Relaxed surfaces of Nb5Ga2Al15 (Cmmm)

Miller indices refer to the conventional cell with roughly a = 3.9 Å, b = 46.9 Å, c = 3.8 Å. A slab's termination, or an adsorbate's site, needn't be the most stable one. Unless it was free, the lattice is the bulk crystal's, which may come from another functional.

A (010) slab (15 Al, 2 Ga and 5 Nb atoms), relaxed in RPBE:
22
Lattice="3.8721 0 0 0 3.8888 0 0 0 36.6798" pbc="T T F"
Al 1.936 0 7.46
Al 0 1.944 7.459
Nb 0 0 9.608
Al 1.936 1.944 9.599
Al 1.936 0 11.793
Al 0 1.944 11.794
Ga 0 0 13.994
Nb 1.936 1.944 13.975
Al 1.936 0 16.179
Al 0 1.944 16.178
Nb 0 0 18.34
Al 1.936 1.944 18.34
Al 1.936 0 20.501
Al 0 1.944 20.502
Ga 0 0 22.686
Nb 1.936 1.944 22.705
Al 1.936 0 24.887
Al 0 1.944 24.886
Nb 0 0 27.072
Al 1.936 1.944 27.081
Al 1.936 0 29.22
Al 0 1.944 29.221

A (010) slab with H added as an adsorbate (60 Al, 8 Ga, 1 H and 20 Nb atoms), relaxed in RPBE with the first 48 atoms held:
89
Lattice="0 7.7777 0 -7.7443 -3.8888 0 0 0 36.6798" pbc="T T F"
Al -3.872 -1.944 6.209
Al -5.808 0 6.21
Al -1.936 0 6.21
Al -3.872 1.944 6.209
Al 0 1.944 6.209
Al -5.808 3.889 6.21
Al -1.936 3.889 6.21
Al 0 5.833 6.209
Al -5.808 -1.944 8.349
Al -5.808 1.944 8.349
Al -1.936 1.944 8.349
Al -1.936 5.833 8.349
Nb -3.872 0 8.358
Nb 0 0 8.358
Nb -3.872 3.889 8.358
Nb 0 3.889 8.358
Al -3.872 -1.944 10.544
Al -5.808 0 10.543
Al -1.936 0 10.543
Al -3.872 1.944 10.544
Al 0 1.944 10.544
Al -5.808 3.889 10.543
Al -1.936 3.889 10.543
Al 0 5.833 10.544
Nb -5.808 -1.944 12.725
Ga -3.872 0 12.744
Ga 0 0 12.744
Nb -5.808 1.944 12.725
Nb -1.936 1.944 12.725
Ga -3.872 3.889 12.744
Ga 0 3.889 12.744
Nb -1.936 5.833 12.725
Al -3.872 -1.944 14.928
Al -5.808 0 14.929
Al -1.936 0 14.929
Al -3.872 1.944 14.928
Al 0 1.944 14.928
Al -5.808 3.889 14.929
Al -1.936 3.889 14.929
Al 0 5.833 14.928
Al -5.808 -1.944 17.09
Nb -3.872 0 17.09
Nb 0 0 17.09
Al -5.808 1.944 17.09
Al -1.936 1.944 17.09
Nb -3.872 3.889 17.09
Nb 0 3.889 17.09
Al -1.936 5.833 17.09
Al -3.872 -1.945 19.252
Al -5.808 0 19.251
Al -1.937 0 19.25
Al -3.872 1.945 19.252
Al 0 1.944 19.252
Al -5.808 3.889 19.252
Al -1.935 3.889 19.25
Al 0 5.833 19.252
Ga -7.742 0 21.43
Ga -3.875 0 21.43
Ga 0 0 21.435
Ga -3.872 3.889 21.435
Nb -5.808 -1.949 21.458
Nb -5.808 1.949 21.458
Nb -1.936 1.944 21.453
Nb -1.936 5.833 21.453
Al -7.74 -1.943 23.636
Al -3.876 -1.943 23.636
Al -5.808 0 23.636
Al -1.935 0 23.624
Al -7.74 1.943 23.636
Al -3.876 1.943 23.636
Al -1.937 3.889 23.624
Al -5.808 3.889 23.659
Nb -3.851 0 25.778
Al -1.936 1.944 25.786
Nb -0.021 3.889 25.778
Al -1.936 5.833 25.786
Al -5.808 -1.911 25.875
Al -5.808 1.911 25.875
Nb -7.723 3.889 25.873
Nb -3.893 3.889 25.873
Al -3.849 -1.875 27.93
Al -1.904 0 27.929
Al -3.849 1.875 27.93
Al -0.023 2.014 27.93
Al -1.968 3.889 27.929
Al -0.023 5.764 27.93
Al -5.808 0 28.036
Al -5.808 3.889 28.046
H -5.808 3.889 29.655

A (010) slab with N added as an adsorbate (60 Al, 8 Ga, 1 N and 20 Nb atoms), relaxed in RPBE with the first 48 atoms held:
89
Lattice="0 7.7777 0 -7.7443 -3.8888 0 0 0 36.6798" pbc="T T F"
Al -3.872 -1.944 6.209
Al -5.808 0 6.21
Al -1.936 0 6.21
Al -3.872 1.944 6.209
Al 0 1.944 6.209
Al -5.808 3.889 6.21
Al -1.936 3.889 6.21
Al 0 5.833 6.209
Al -5.808 -1.944 8.349
Al -5.808 1.944 8.349
Al -1.936 1.944 8.349
Al -1.936 5.833 8.349
Nb -3.872 0 8.358
Nb 0 0 8.358
Nb -3.872 3.889 8.358
Nb 0 3.889 8.358
Al -3.872 -1.944 10.544
Al -5.808 0 10.543
Al -1.936 0 10.543
Al -3.872 1.944 10.544
Al 0 1.944 10.544
Al -5.808 3.889 10.543
Al -1.936 3.889 10.543
Al 0 5.833 10.544
Nb -5.808 -1.944 12.725
Ga -3.872 0 12.744
Ga 0 0 12.744
Nb -5.808 1.944 12.725
Nb -1.936 1.944 12.725
Ga -3.872 3.889 12.744
Ga 0 3.889 12.744
Nb -1.936 5.833 12.725
Al -3.872 -1.944 14.928
Al -5.808 0 14.929
Al -1.936 0 14.929
Al -3.872 1.944 14.928
Al 0 1.944 14.928
Al -5.808 3.889 14.929
Al -1.936 3.889 14.929
Al 0 5.833 14.928
Al -5.808 -1.944 17.09
Nb -3.872 0 17.09
Nb 0 0 17.09
Al -5.808 1.944 17.09
Al -1.936 1.944 17.09
Nb -3.872 3.889 17.09
Nb 0 3.889 17.09
Al -1.936 5.833 17.09
Al -7.743 -1.944 19.249
Al -3.873 -1.944 19.249
Al -5.808 0 19.246
Al -1.936 0 19.247
Al -7.743 1.944 19.247
Al -3.873 1.944 19.247
Al -5.808 3.889 19.246
Al -1.936 3.889 19.247
Ga -3.872 0 21.421
Ga -0.001 0 21.421
Ga -3.872 3.889 21.421
Ga -0.001 3.888 21.421
Nb -5.808 -1.944 21.459
Nb -5.808 1.944 21.452
Nb -1.938 1.944 21.458
Nb -1.934 5.833 21.458
Al -5.808 0.002 23.626
Al -1.936 0 23.632
Al -3.865 1.944 23.618
Al -0.009 1.944 23.635
Al -5.808 3.887 23.626
Al -1.936 3.889 23.632
Al -3.863 5.833 23.635
Al -0.007 5.833 23.618
Al -5.808 -1.944 25.741
Al -5.808 1.944 25.722
Nb -3.856 0.014 25.835
Al -1.937 1.944 25.801
Nb -3.856 3.875 25.835
Nb -0.017 3.903 25.835
Al -1.935 5.833 25.801
Nb -0.017 7.764 25.835
Al -7.69 -1.944 27.893
Al -3.926 -1.944 27.893
Al -5.808 -0.069 27.872
Al -5.808 3.958 27.872
Al -1.936 0 28.008
Al -7.689 1.944 27.98
Al -3.928 1.944 27.98
Al -1.936 3.889 28.008
N -5.808 -1.944 28.585

A (010) slab with N added as an adsorbate (60 Al, 8 Ga, 1 N and 20 Nb atoms), relaxed in RPBE with the first 48 atoms held:
89
Lattice="0 7.7777 0 -7.7443 -3.8888 0 0 0 36.6798" pbc="T T F"
Al -3.872 -1.944 6.209
Al -5.808 0 6.21
Al -1.936 0 6.21
Al -3.872 1.944 6.209
Al 0 1.944 6.209
Al -5.808 3.889 6.21
Al -1.936 3.889 6.21
Al 0 5.833 6.209
Al -5.808 -1.944 8.349
Al -5.808 1.944 8.349
Al -1.936 1.944 8.349
Al -1.936 5.833 8.349
Nb -3.872 0 8.358
Nb 0 0 8.358
Nb -3.872 3.889 8.358
Nb 0 3.889 8.358
Al -3.872 -1.944 10.544
Al -5.808 0 10.543
Al -1.936 0 10.543
Al -3.872 1.944 10.544
Al 0 1.944 10.544
Al -5.808 3.889 10.543
Al -1.936 3.889 10.543
Al 0 5.833 10.544
Nb -5.808 -1.944 12.725
Ga -3.872 0 12.744
Ga 0 0 12.744
Nb -5.808 1.944 12.725
Nb -1.936 1.944 12.725
Ga -3.872 3.889 12.744
Ga 0 3.889 12.744
Nb -1.936 5.833 12.725
Al -3.872 -1.944 14.928
Al -5.808 0 14.929
Al -1.936 0 14.929
Al -3.872 1.944 14.928
Al 0 1.944 14.928
Al -5.808 3.889 14.929
Al -1.936 3.889 14.929
Al 0 5.833 14.928
Al -5.808 -1.944 17.09
Nb -3.872 0 17.09
Nb 0 0 17.09
Al -5.808 1.944 17.09
Al -1.936 1.944 17.09
Nb -3.872 3.889 17.09
Nb 0 3.889 17.09
Al -1.936 5.833 17.09
Al -3.872 -1.944 19.253
Al -5.806 0 19.252
Al -1.935 0 19.254
Al -3.872 1.944 19.253
Al 0 1.945 19.255
Al -5.81 3.889 19.254
Al -1.938 3.889 19.252
Al 0 5.833 19.255
Ga -3.871 0 21.439
Ga 0 0 21.448
Ga -3.873 3.889 21.439
Ga 0 3.889 21.439
Nb -5.807 -1.943 21.455
Nb -5.807 1.943 21.455
Nb -1.938 1.946 21.455
Nb -1.938 5.832 21.455
Al -3.872 -1.944 23.636
Al -5.81 0 23.646
Al -1.929 0 23.638
Al -3.872 1.944 23.636
Al 0 1.942 23.645
Al -5.815 3.889 23.638
Al -1.934 3.889 23.646
Al 0 5.835 23.645
Al -5.8 -1.932 25.837
Nb -3.872 0 25.83
Nb 0 0 25.782
Al -5.8 1.932 25.837
Al -1.944 1.957 25.837
Nb -3.872 3.889 25.83
Nb 0 3.889 25.843
Al -1.944 5.821 25.837
Al -3.872 -1.944 28.001
Al -5.768 0 28.014
Al -1.954 0 27.983
Al -3.872 1.944 28.001
Al 0 1.967 27.994
Al -5.79 3.889 27.983
Al -1.977 3.889 28.014
Al 0 5.81 27.994
N 0 0 28.334
